Relaxed structures from a DFT study of Mn on Al's site in AlN (P63mc)

They can include metastable forms and reference structures, such as a clean host or a free molecule. Learned potentials proposed many of the starting structures, and made any amorphous part.

A periodic cell (Al149MnN150, charge +1, net moment 3 μB), relaxed in r2SCAN:
300
Lattice="15.5355 0 0 -7.7677 13.4541 0 0 0 14.9367" pbc="T T T"
Al 0 1.794 0.001
Al 3.102 1.793 0
Al 6.199 1.802 0.001
Al 9.279 1.833 0.014
Al 12.443 1.816 0.012
Al -1.552 4.491 0.001
Al 1.55 4.481 0
Al 4.655 4.482 0.001
Al 7.758 4.495 0.002
Al 10.87 4.494 0.002
Al -3.106 7.18 0.001
Al 0.001 7.174 0
Al 3.106 7.158 0.001
Al 6.217 7.164 0.002
Al 9.322 7.177 0
Al 1.572 9.834 0.012
Al 4.671 9.81 0.014
Al -4.657 9.866 0.001
Al -1.551 9.868 0.003
Al 7.772 9.858 0.002
Al -6.209 12.556 0.001
Al -3.108 12.559 0
Al -0.018 12.589 0.012
Al 6.238 12.56 0.012
N 3.116 12.564 1.831
N -0.004 1.792 1.899
N 3.104 1.793 1.9
N 6.211 1.795 1.9
N 9.311 1.804 1.903
N 12.429 1.799 1.9
N -1.554 4.487 1.9
N 1.55 4.483 1.9
N 4.657 4.483 1.9
N 7.763 4.487 1.901
N 10.873 4.487 1.901
N -3.106 7.178 1.9
N 0.001 7.178 1.899
N 3.106 7.172 1.9
N 6.213 7.172 1.901
N 9.321 7.176 1.9
N -4.659 9.867 1.9
N -1.549 9.869 1.901
N 1.559 9.865 1.899
N 4.663 9.853 1.903
N 7.768 9.865 1.901
N -6.214 12.556 1.9
N -3.105 12.558 1.899
N 0.002 12.563 1.899
N 6.217 12.556 1.9
Al 1.553 0.896 2.492
Al 4.656 0.898 2.492
Al 7.759 0.905 2.5
Al 10.869 0.935 2.479
Al 13.985 0.899 2.496
Al -0.001 3.588 2.492
Al 3.104 3.586 2.491
Al 6.21 3.59 2.493
Al 9.316 3.602 2.497
Al 12.429 3.599 2.495
Al -1.554 6.281 2.491
Al 1.552 6.275 2.492
Al 4.66 6.274 2.493
Al 7.768 6.28 2.493
Al 10.875 6.283 2.491
Al -3.106 8.97 2.491
Al -0.003 8.966 2.494
Al 3.109 8.958 2.5
Al 6.223 8.959 2.497
Al 9.325 8.969 2.491
Al 1.532 11.648 2.48
Al 4.689 11.637 2.48
Al -4.659 11.66 2.491
Al -1.558 11.66 2.494
Al 7.777 11.656 2.495
N 1.551 0.896 4.39
N 4.659 0.897 4.391
N 7.767 0.898 4.393
N 10.873 0.889 4.372
N 13.979 0.896 4.39
N -0.002 3.587 4.39
N 3.105 3.587 4.39
N 6.213 3.588 4.391
N 9.321 3.588 4.393
N 12.426 3.587 4.391
N -1.553 6.279 4.39
N 1.552 6.278 4.391
N 4.66 6.278 4.391
N 7.768 6.279 4.392
N 10.875 6.28 4.39
N -3.105 8.971 4.39
N 0.003 8.973 4.39
N 3.107 8.968 4.393
N 6.214 8.97 4.393
N 9.322 8.97 4.39
N -4.66 11.661 4.39
N -1.55 11.662 4.39
N 1.563 11.666 4.371
N 4.652 11.664 4.372
N 7.765 11.66 4.391
Al 0 1.794 4.982
Al 3.105 1.794 4.981
Al 6.21 1.796 4.983
Al 9.319 1.795 4.98
Al 12.428 1.794 4.979
Al -1.554 4.486 4.982
Al 1.552 4.483 4.981
Al 4.658 4.484 4.981
Al 7.765 4.486 4.983
Al 10.874 4.488 4.983
Al -3.107 7.177 4.981
Al 0 7.175 4.982
Al 3.106 7.171 4.983
Al 6.214 7.173 4.983
Al 9.322 7.176 4.981
Al -4.66 9.867 4.981
Al -1.554 9.867 4.982
Al 1.555 9.866 4.98
Al 4.66 9.864 4.98
Al 7.77 9.865 4.983
Al -6.214 12.557 4.982
Al -3.108 12.558 4.982
Al 0.001 12.56 4.98
Al 3.108 12.558 4.987
Al 6.214 12.558 4.98
N -0.003 1.792 6.882
N 3.105 1.793 6.88
N 6.214 1.793 6.881
N 9.323 1.792 6.879
N 12.424 1.792 6.879
N -1.555 4.485 6.881
N 1.551 4.484 6.88
N 4.659 4.484 6.88
N 7.767 4.484 6.881
N 10.874 4.485 6.881
N -3.107 7.176 6.88
N 0 7.177 6.881
N 3.106 7.176 6.881
N 6.213 7.176 6.881
N 9.321 7.176 6.88
N -4.66 9.867 6.88
N -1.552 9.868 6.881
N 1.554 9.871 6.88
N 4.66 9.87 6.879
N 7.767 9.867 6.881
N -6.216 12.557 6.881
N -3.106 12.557 6.881
N 0.004 12.556 6.88
N 3.107 12.558 6.883
N 6.21 12.555 6.879
Al 1.552 0.897 7.47
Al 4.658 0.897 7.47
Al 7.766 0.898 7.468
Al 10.874 0.899 7.474
Al 13.98 0.896 7.47
Al -0.001 3.588 7.47
Al 3.105 3.587 7.469
Al 6.212 3.588 7.469
Al 9.32 3.59 7.468
Al 12.427 3.589 7.469
Al -1.554 6.279 7.469
Al 1.552 6.277 7.469
Al 4.66 6.277 7.469
Al 7.768 6.279 7.469
Al 10.875 6.28 7.469
Al -3.107 8.97 7.469
Al -0.001 8.97 7.469
Al 3.107 8.968 7.468
Al 6.215 8.968 7.468
Al 9.322 8.969 7.469
Al -4.661 11.66 7.469
Al -1.554 11.66 7.469
Al 1.554 11.661 7.476
Al 4.661 11.659 7.475
Al 7.768 11.659 7.47
N 1.551 0.896 9.371
N 4.659 0.897 9.37
N 7.766 0.897 9.371
N 10.873 0.897 9.379
N 13.978 0.895 9.374
N -0.003 3.586 9.37
N 3.105 3.587 9.369
N 6.212 3.588 9.369
N 9.32 3.589 9.369
N 12.427 3.587 9.371
N -1.554 6.279 9.37
N 1.552 6.277 9.37
N 4.66 6.278 9.369
N 7.768 6.279 9.368
N 10.875 6.28 9.369
N -3.106 8.971 9.37
N 0.002 8.971 9.371
N 3.106 8.969 9.37
N 6.214 8.969 9.369
N 9.322 8.97 9.369
N -4.661 11.66 9.37
N -1.552 11.662 9.371
N 1.556 11.662 9.382
N 4.659 11.659 9.379
N 7.766 11.66 9.372
Al -0.001 1.794 9.958
Al 3.104 1.794 9.957
Al 6.209 1.796 9.956
Al 9.315 1.8 9.954
Al 12.429 1.798 9.959
Al -1.554 4.486 9.957
Al 1.552 4.483 9.957
Al 4.658 4.483 9.957
Al 7.765 4.486 9.956
Al 10.873 4.488 9.957
Al -3.107 7.177 9.957
Al -0.001 7.174 9.957
Al 3.106 7.171 9.956
Al 6.214 7.173 9.956
Al 9.321 7.176 9.957
Al -4.66 9.866 9.957
Al -1.554 9.866 9.957
Al 1.554 9.862 9.956
Al 4.662 9.859 9.954
Al 7.769 9.864 9.957
Al -6.214 12.557 9.958
Al -3.109 12.558 9.957
Al -0.004 12.56 9.956
Al 3.11 12.56 9.956
Al 6.217 12.556 9.959
N -0.006 1.791 11.861
N 3.103 1.792 11.858
N 6.21 1.795 11.857
N 9.314 1.799 11.859
N 12.423 1.795 11.868
N -1.556 4.486 11.859
N 1.55 4.482 11.858
N 4.657 4.483 11.857
N 7.764 4.486 11.856
N 10.872 4.486 11.859
N -3.107 7.177 11.858
N 0.001 7.178 11.859
N 3.105 7.172 11.857
N 6.212 7.172 11.856
N 9.321 7.176 11.858
N -4.659 9.867 11.858
N -1.55 9.869 11.859
N 1.558 9.869 11.865
N 4.661 9.858 11.859
N 7.767 9.864 11.859
N -6.215 12.556 11.859
N -3.105 12.557 11.859
N 0.004 12.56 11.866
N 3.114 12.563 11.88
N 6.211 12.553 11.869
Al 1.551 0.896 12.446
Al 4.656 0.898 12.446
Al 7.759 0.905 12.445
Al 10.864 0.914 12.425
Al 13.981 0.897 12.448
Al -0.003 3.587 12.446
Al 3.104 3.586 12.446
Al 6.21 3.59 12.445
Al 9.316 3.599 12.446
Al 12.426 3.596 12.446
Al -1.554 6.281 12.445
Al 1.552 6.275 12.445
Al 4.66 6.274 12.445
Al 7.768 6.279 12.445
Al 10.875 6.282 12.446
Al -3.106 8.97 12.446
Al -0.002 8.968 12.445
Al 3.109 8.958 12.445
Al 6.22 8.96 12.445
Al 9.324 8.968 12.446
Al 4.668 11.643 12.424
Al -4.66 11.659 12.445
Al -1.555 11.66 12.445
Al 1.555 11.661 12.41
Al 7.773 11.655 12.446
N 1.547 0.894 14.347
N 4.656 0.897 14.347
N 7.759 0.909 14.347
N -0.006 3.585 14.347
N 3.103 3.585 14.347
N 6.211 3.59 14.347
N 9.313 3.605 14.347
N 12.424 3.592 14.347
N -1.553 6.283 14.346
N 1.551 6.275 14.347
N 4.661 6.274 14.347
N 7.769 6.28 14.345
N 10.877 6.283 14.347
N -3.101 8.974 14.348
N 0.01 8.98 14.347
N 3.112 8.955 14.346
N 6.223 8.955 14.347
N 9.325 8.97 14.347
N -4.657 11.66 14.346
N -1.539 11.664 14.348
N 7.767 11.655 14.348
N 10.834 0.939 14.361
N 13.969 0.89 14.351
N 4.672 11.604 14.361
N 1.576 11.671 14.356
Mn 3.129 12.571 14.886

A periodic cell (Al149MnN150, net moment 4 μB), relaxed in r2SCAN:
300
Lattice="15.5355 0 0 -7.7677 13.4541 0 0 0 14.9367" pbc="T T T"
Al 0.003 1.796 0.001
Al 3.106 1.796 0.001
Al 6.209 1.796 0.001
Al 9.307 1.814 0.002
Al 12.44 1.814 0.002
Al -1.55 4.491 0.002
Al 1.554 4.484 0.001
Al 4.658 4.484 0.001
Al 7.761 4.491 0.002
Al 10.873 4.487 -0.001
Al -3.108 7.176 0
Al -0.004 7.168 0.002
Al 3.106 7.171 0.001
Al 6.215 7.168 0.002
Al 9.32 7.176 0
Al 1.542 9.845 0.002
Al 4.67 9.845 0.002
Al -4.662 9.867 0
Al -1.557 9.866 -0.001
Al 7.768 9.866 -0.001
Al -6.208 12.559 0.002
Al -3.116 12.559 0.002
Al -0.025 12.559 0.002
Al 6.236 12.559 0.002
N 0.001 1.795 1.902
N 3.106 1.795 1.902
N 6.211 1.795 1.902
N 9.313 1.801 1.903
N 12.434 1.801 1.903
N -1.552 4.487 1.903
N 1.553 4.484 1.902
N 4.658 4.484 1.902
N 7.764 4.487 1.903
N 10.873 4.485 1.902
N -3.108 7.175 1.902
N -0.002 7.172 1.903
N 3.106 7.173 1.902
N 6.213 7.172 1.903
N 9.32 7.175 1.902
N -4.662 9.867 1.902
N -1.555 9.866 1.902
N 1.55 9.857 1.903
N 4.662 9.857 1.903
N 7.767 9.866 1.902
N -6.212 12.559 1.903
N -3.112 12.559 1.903
N -0.01 12.56 1.903
N 3.106 12.558 1.897
N 6.222 12.56 1.903
Al 1.554 0.898 2.491
Al 4.658 0.898 2.491
Al 7.763 0.899 2.491
Al 10.874 0.921 2.477
Al 13.984 0.899 2.491
Al 0 3.589 2.491
Al 3.106 3.588 2.491
Al 6.211 3.589 2.491
Al 9.318 3.594 2.492
Al 12.429 3.594 2.492
Al -1.555 6.279 2.492
Al 1.552 6.277 2.491
Al 4.659 6.277 2.491
Al 7.767 6.279 2.493
Al 10.873 6.28 2.49
Al -3.109 8.969 2.49
Al -0.005 8.965 2.491
Al 3.106 8.966 2.491
Al 6.217 8.965 2.491
Al 9.321 8.969 2.49
Al 1.532 11.649 2.477
Al 4.68 11.649 2.477
Al -4.662 11.66 2.493
Al -1.561 11.66 2.491
Al 7.773 11.66 2.492
N 1.552 0.897 4.392
N 4.659 0.897 4.391
N 7.766 0.897 4.391
N 10.873 0.894 4.379
N 13.981 0.897 4.391
N -0.001 3.588 4.392
N 3.106 3.588 4.391
N 6.213 3.588 4.392
N 9.32 3.588 4.392
N 12.427 3.588 4.392
N -1.555 6.279 4.392
N 1.552 6.279 4.392
N 4.659 6.279 4.392
N 7.767 6.279 4.392
N 10.873 6.279 4.39
N -3.109 8.969 4.39
N -0.002 8.97 4.392
N 3.106 8.969 4.391
N 6.213 8.97 4.392
N 9.32 8.969 4.39
N -4.662 11.66 4.392
N -1.555 11.66 4.392
N 1.555 11.662 4.378
N 4.657 11.662 4.379
N 7.767 11.66 4.392
Al -0.001 1.794 4.98
Al 3.106 1.794 4.981
Al 6.212 1.794 4.98
Al 9.32 1.794 4.977
Al 12.427 1.794 4.977
Al -1.555 4.485 4.981
Al 1.552 4.485 4.981
Al 4.659 4.485 4.981
Al 7.766 4.485 4.981
Al 10.873 4.486 4.98
Al -3.109 7.176 4.98
Al -0.001 7.175 4.981
Al 3.106 7.175 4.98
Al 6.213 7.175 4.981
Al 9.32 7.176 4.98
Al -4.662 9.866 4.98
Al -1.556 9.866 4.98
Al 1.553 9.867 4.977
Al 4.659 9.867 4.977
Al 7.767 9.866 4.98
Al -6.215 12.558 4.981
Al -3.109 12.558 4.981
Al -0.001 12.558 4.977
Al 3.106 12.557 4.977
Al 6.212 12.558 4.977
N -0.002 1.794 6.88
N 3.106 1.794 6.88
N 6.213 1.794 6.88
N 9.322 1.793 6.879
N 12.425 1.793 6.879
N -1.555 4.485 6.88
N 1.552 4.485 6.88
N 4.659 4.485 6.88
N 7.766 4.485 6.88
N 10.873 4.485 6.88
N -3.109 7.176 6.88
N -0.001 7.176 6.88
N 3.106 7.176 6.88
N 6.213 7.176 6.88
N 9.32 7.176 6.88
N -4.662 9.866 6.88
N -1.555 9.866 6.88
N 1.552 9.869 6.879
N 4.659 9.869 6.879
N 7.767 9.866 6.88
N -6.216 12.557 6.88
N -3.108 12.557 6.88
N 0.001 12.556 6.879
N 3.106 12.557 6.877
N 6.21 12.556 6.879
Al 1.552 0.897 7.469
Al 4.659 0.897 7.469
Al 7.767 0.897 7.468
Al 10.873 0.895 7.474
Al 13.98 0.897 7.468
Al -0.001 3.588 7.469
Al 3.106 3.588 7.47
Al 6.213 3.588 7.469
Al 9.32 3.588 7.468
Al 12.427 3.588 7.468
Al -1.555 6.279 7.469
Al 1.552 6.279 7.469
Al 4.659 6.279 7.469
Al 7.767 6.279 7.469
Al 10.873 6.279 7.47
Al -3.109 8.97 7.47
Al -0.002 8.97 7.468
Al 3.106 8.97 7.468
Al 6.213 8.97 7.468
Al 9.32 8.97 7.47
Al -4.662 11.66 7.469
Al -1.555 11.66 7.468
Al 1.554 11.661 7.474
Al 4.658 11.661 7.474
Al 7.766 11.66 7.468
N 1.552 0.897 9.369
N 4.659 0.897 9.369
N 7.766 0.897 9.367
N 10.873 0.894 9.377
N 13.981 0.897 9.367
N -0.001 3.588 9.369
N 3.106 3.588 9.369
N 6.213 3.588 9.369
N 9.32 3.588 9.368
N 12.427 3.588 9.368
N -1.555 6.279 9.368
N 1.552 6.279 9.369
N 4.659 6.279 9.369
N 7.767 6.279 9.368
N 10.873 6.279 9.37
N -3.108 8.97 9.37
N -0.001 8.97 9.368
N 3.106 8.969 9.367
N 6.213 8.97 9.368
N 9.32 8.97 9.37
N -4.662 11.66 9.368
N -1.555 11.66 9.368
N 1.555 11.662 9.377
N 4.656 11.662 9.377
N 7.766 11.66 9.368
Al -0.001 1.794 9.958
Al 3.106 1.794 9.958
Al 6.212 1.794 9.958
Al 9.318 1.795 9.959
Al 12.429 1.795 9.959
Al -1.555 4.485 9.958
Al 1.552 4.485 9.958
Al 4.659 4.485 9.958
Al 7.766 4.485 9.958
Al 10.873 4.485 9.959
Al -3.108 7.176 9.959
Al -0.001 7.175 9.958
Al 3.106 7.175 9.958
Al 6.213 7.175 9.958
Al 9.32 7.176 9.959
Al -4.662 9.867 9.959
Al -1.555 9.867 9.959
Al 1.552 9.864 9.959
Al 4.659 9.864 9.959
Al 7.766 9.867 9.959
Al -6.215 12.557 9.958
Al -3.109 12.557 9.958
Al -0.004 12.559 9.959
Al 3.106 12.557 9.977
Al 6.215 12.558 9.959
N 0 1.795 11.858
N 3.106 1.795 11.858
N 6.211 1.795 11.858
N 9.315 1.798 11.856
N 12.432 1.798 11.857
N -1.553 4.486 11.857
N 1.553 4.485 11.858
N 4.659 4.485 11.858
N 7.765 4.486 11.856
N 10.873 4.485 11.86
N -3.108 7.176 11.859
N -0.001 7.174 11.856
N 3.106 7.174 11.858
N 6.213 7.174 11.856
N 9.32 7.176 11.859
N -4.662 9.867 11.859
N -1.555 9.867 11.859
N 1.551 9.861 11.856
N 4.66 9.861 11.856
N 7.766 9.867 11.86
N -6.214 12.558 11.857
N -3.11 12.558 11.856
N -0.007 12.56 11.856
N 3.106 12.557 11.899
N 6.218 12.56 11.856
Al 1.553 0.897 12.448
Al 4.658 0.897 12.448
Al 7.764 0.898 12.449
Al 13.983 0.898 12.449
Al -0.001 3.589 12.448
Al 3.106 3.588 12.447
Al 6.212 3.589 12.448
Al -1.555 6.279 12.448
Al 1.552 6.278 12.448
Al 4.66 6.278 12.448
Al 7.766 6.279 12.448
Al 10.873 6.279 12.449
Al -3.109 8.969 12.449
Al 3.106 8.967 12.449
Al 9.32 8.969 12.449
Al -4.662 11.661 12.448
Al 10.873 0.917 12.453
Al 9.317 3.592 12.45
Al 12.43 3.592 12.45
Al -0.003 8.965 12.45
Al 6.215 8.965 12.45
Al -1.56 11.661 12.45
Al 1.535 11.65 12.453
Al 4.677 11.65 12.453
Al 7.771 11.661 12.45
N 1.555 0.898 14.348
N 4.657 0.898 14.348
N 7.761 0.9 14.349
N 13.986 0.9 14.349
N 10.873 1.003 14.342
N 0.001 3.589 14.348
N 3.106 3.588 14.348
N 6.211 3.589 14.348
N 9.31 3.606 14.349
N 12.437 3.606 14.349
N -1.555 6.279 14.348
N 1.552 6.276 14.348
N 4.659 6.276 14.348
N 7.767 6.279 14.348
N 10.873 6.281 14.349
N -3.11 8.968 14.349
N -0.012 8.952 14.349
N 3.106 8.963 14.349
N 6.223 8.952 14.349
N 9.322 8.968 14.349
N 1.46 11.607 14.342
N 4.751 11.607 14.342
N -4.662 11.66 14.348
N -1.575 11.66 14.349
N 7.787 11.66 14.349
Mn 3.106 12.557 14.917

A periodic cell (Al149MnN150, charge -1, net moment 5 μB), relaxed in r2SCAN:
300
Lattice="15.5355 0 0 -7.7677 13.4541 0 0 0 14.9367" pbc="T T T"
Al -0.004 1.793 0
Al 3.106 1.796 0.002
Al 6.215 1.793 0
Al -1.55 4.489 0.003
Al 1.553 4.484 0.002
Al 4.658 4.484 0.002
Al 7.762 4.489 0.003
Al -3.108 7.175 0
Al -0.003 7.17 0.003
Al 3.106 7.179 0
Al 6.214 7.17 0.003
Al 9.319 7.175 0
Al -4.662 9.868 0
Al -6.209 12.559 0.003
Al -3.115 12.559 0.003
Mn 3.106 12.557 0.014
N -0.001 1.795 1.903
N 3.106 1.795 1.903
N 6.212 1.794 1.903
N 9.318 1.8 1.907
N 12.429 1.8 1.906
N -1.552 4.487 1.905
N 1.553 4.484 1.903
N 4.658 4.484 1.903
N 7.763 4.487 1.905
N 10.873 4.486 1.902
N -3.108 7.176 1.902
N -0.002 7.172 1.905
N 3.106 7.175 1.903
N 6.213 7.172 1.905
N 9.32 7.176 1.902
N -4.662 9.867 1.902
N -1.556 9.866 1.902
N 1.548 9.862 1.906
N 4.663 9.862 1.906
N 7.768 9.866 1.902
N -6.212 12.559 1.905
N -3.112 12.559 1.905
N -0.008 12.556 1.907
N 6.219 12.557 1.906
N 3.106 12.557 2.082
Al 1.551 0.897 2.49
Al 4.66 0.897 2.49
Al 7.771 0.894 2.488
Al 10.873 0.899 2.507
Al 13.975 0.894 2.488
Al -0.001 3.587 2.49
Al 3.106 3.588 2.491
Al 6.213 3.587 2.49
Al 9.319 3.587 2.489
Al 12.428 3.587 2.489
Al -1.555 6.279 2.492
Al 1.553 6.279 2.49
Al 4.658 6.279 2.49
Al 7.766 6.279 2.492
Al 10.873 6.278 2.489
Al -3.108 8.97 2.489
Al -0.001 8.969 2.489
Al 3.106 8.976 2.488
Al 6.212 8.969 2.489
Al 9.319 8.97 2.489
Al -4.662 11.661 2.492
Al -1.555 11.661 2.489
Al 1.551 11.66 2.507
Al 4.661 11.66 2.507
Al 7.766 11.661 2.489
N 1.553 0.898 4.391
N 4.658 0.898 4.391
N 7.765 0.898 4.393
N 10.873 0.921 4.416
N 13.982 0.898 4.393
N 0 3.589 4.391
N 3.106 3.588 4.392
N 6.212 3.589 4.391
N 9.318 3.594 4.392
N 12.429 3.594 4.392
N -1.556 6.279 4.392
N 1.552 6.277 4.391
N 4.659 6.277 4.391
N 7.767 6.279 4.392
N 10.873 6.28 4.39
N -3.11 8.969 4.39
N -0.005 8.965 4.392
N 3.106 8.968 4.393
N 6.217 8.965 4.392
N 9.321 8.969 4.39
N 1.532 11.649 4.416
N 4.68 11.649 4.416
N -4.662 11.659 4.392
N -1.561 11.659 4.392
N 7.773 11.659 4.392
Al 3.106 12.557 4.944
Al -0.002 1.794 4.978
Al 3.106 1.794 4.98
Al 6.213 1.794 4.978
Al 9.318 1.799 4.984
Al 12.429 1.799 4.984
Al -1.554 4.486 4.979
Al 1.552 4.485 4.98
Al 4.659 4.485 4.98
Al 7.766 4.486 4.979
Al 10.873 4.486 4.978
Al -3.109 7.176 4.98
Al -0.002 7.175 4.979
Al 3.106 7.176 4.978
Al 6.213 7.175 4.979
Al 9.32 7.176 4.98
Al -4.662 9.866 4.98
Al -1.556 9.866 4.978
Al 1.549 9.862 4.984
Al 4.663 9.863 4.984
Al 7.767 9.866 4.978
Al -6.214 12.557 4.979
Al -3.11 12.557 4.979
Al -0.007 12.556 4.984
Al 6.218 12.556 4.984
N 0.002 1.796 6.878
N 3.106 1.795 6.88
N 6.209 1.796 6.878
N 9.315 1.798 6.883
N 12.432 1.798 6.883
N -1.553 4.486 6.879
N 1.553 4.485 6.88
N 4.659 4.485 6.88
N 7.765 4.486 6.879
N 10.873 4.487 6.878
N -3.109 7.176 6.88
N -0.002 7.174 6.879
N 3.106 7.172 6.878
N 6.213 7.174 6.879
N 9.32 7.176 6.88
N -4.662 9.866 6.88
N -1.557 9.866 6.878
N 1.551 9.86 6.883
N 4.661 9.861 6.883
N 7.768 9.866 6.878
N -6.214 12.558 6.879
N -3.11 12.558 6.879
N -0.007 12.559 6.883
N 3.106 12.557 6.863
N 6.219 12.559 6.883
Al 1.552 0.897 7.469
Al 4.659 0.897 7.469
Al 7.764 0.898 7.467
Al 10.873 0.894 7.457
Al 13.983 0.899 7.467
Al -0.001 3.588 7.469
Al 3.106 3.588 7.47
Al 6.213 3.588 7.469
Al 9.32 3.59 7.469
Al 12.427 3.59 7.469
Al -1.555 6.279 7.47
Al 1.552 6.279 7.469
Al 4.659 6.279 7.469
Al 7.766 6.279 7.47
Al 10.873 6.278 7.471
Al -3.108 8.97 7.471
Al -0.003 8.969 7.469
Al 3.106 8.967 7.467
Al 6.214 8.969 7.469
Al 9.32 8.97 7.471
Al -4.662 11.661 7.47
Al -1.556 11.66 7.469
Al 1.555 11.662 7.457
Al 4.656 11.662 7.457
Al 7.768 11.66 7.469
N 1.553 0.897 9.368
N 4.659 0.897 9.368
N 7.762 0.899 9.361
N 10.873 0.897 9.358
N 13.985 0.899 9.361
N -0.001 3.588 9.368
N 3.106 3.588 9.37
N 6.212 3.588 9.368
N 9.32 3.592 9.365
N 12.427 3.592 9.365
N -1.555 6.279 9.369
N 1.552 6.278 9.368
N 4.659 6.278 9.368
N 7.767 6.279 9.369
N 10.873 6.279 9.37
N -3.109 8.969 9.37
N -0.005 8.968 9.365
N 3.106 8.965 9.361
N 6.216 8.968 9.365
N 9.32 8.969 9.37
N -4.662 11.66 9.369
N -1.559 11.658 9.365
N 1.552 11.66 9.358
N 4.659 11.66 9.358
N 7.77 11.658 9.365
Al -0.002 1.794 9.96
Al 3.106 1.793 9.96
Al 6.214 1.793 9.96
Al 9.319 1.794 9.95
Al 12.428 1.794 9.95
Al -1.556 4.484 9.96
Al 1.552 4.485 9.96
Al 4.66 4.485 9.96
Al 7.767 4.484 9.96
Al 10.873 4.483 9.961
Al -3.108 7.176 9.961
Al -0.001 7.176 9.96
Al 3.106 7.177 9.96
Al 6.213 7.176 9.96
Al 9.32 7.176 9.961
Al -4.662 9.867 9.961
Al -1.554 9.867 9.961
Al 1.553 9.866 9.95
Al 4.658 9.866 9.95
Al 7.765 9.867 9.961
Al -6.216 12.557 9.96
Al -3.108 12.557 9.96
Al -0.001 12.558 9.95
Al 3.106 12.557 9.959
Al 6.213 12.558 9.95
N 9.31 1.799 11.839
N 12.437 1.799 11.839
N 1.552 9.856 11.839
N 4.659 9.856 11.839
N -0.011 12.563 11.839
N 6.222 12.563 11.839
N 0.002 1.796 11.858
N 3.106 1.795 11.859
N 6.21 1.796 11.858
N -1.553 4.486 11.857
N 1.553 4.485 11.859
N 4.659 4.485 11.859
N 7.765 4.486 11.857
N 10.873 4.484 11.86
N -3.108 7.176 11.86
N -0.002 7.173 11.857
N 3.106 7.172 11.858
N 6.213 7.173 11.857
N 9.32 7.176 11.86
N -4.662 9.867 11.86
N -1.554 9.867 11.86
N 7.766 9.867 11.86
N -6.213 12.558 11.857
N -3.111 12.558 11.857
N 3.106 12.557 11.854
Al 1.551 0.897 12.45
Al 4.66 0.897 12.45
Al 7.77 0.895 12.446
Al 10.873 0.909 12.449
Al 13.977 0.895 12.446
Al -0.002 3.587 12.449
Al 3.106 3.588 12.449
Al 6.213 3.587 12.449
Al 1.552 6.28 12.449
Al 4.659 6.28 12.449
Al 3.106 8.974 12.446
Al 1.542 11.654 12.449
Al 4.67 11.654 12.449
Al 9.318 3.583 12.452
Al 12.429 3.583 12.452
Al -1.554 6.278 12.45
Al 7.765 6.278 12.45
Al 10.873 6.277 12.451
Al -3.107 8.971 12.451
Al 0.003 8.971 12.452
Al 6.208 8.971 12.452
Al 9.318 8.971 12.451
Al -4.662 11.662 12.45
Al -1.552 11.664 12.452
Al 7.763 11.664 12.452
N 1.555 0.9 14.35
N 4.656 0.9 14.35
N 7.762 0.9 14.346
N 13.985 0.9 14.346
N 10.873 1.05 14.296
N 0.002 3.589 14.35
N 3.106 3.588 14.349
N 6.209 3.589 14.35
N 9.305 3.61 14.35
N 12.442 3.61 14.35
N -1.554 6.278 14.349
N 1.553 6.275 14.35
N 4.658 6.275 14.35
N 7.766 6.278 14.349
N -0.013 8.945 14.35
N 6.225 8.945 14.35
N 3.106 8.964 14.346
N 1.42 11.584 14.296
N 4.792 11.584 14.296
N -4.662 11.661 14.349
N -1.582 11.662 14.35
N 7.793 11.662 14.35
N 10.873 6.281 14.35
N -3.111 8.968 14.35
N 9.322 8.968 14.35
Al 9.324 1.804 14.934
Al 12.423 1.804 14.934
Al 10.873 4.481 14.934
Al -1.552 9.868 14.934
Al 1.541 9.865 14.934
Al 4.67 9.865 14.934
Al 7.763 9.868 14.934
Al -0.008 12.549 14.934
Al 6.22 12.549 14.934
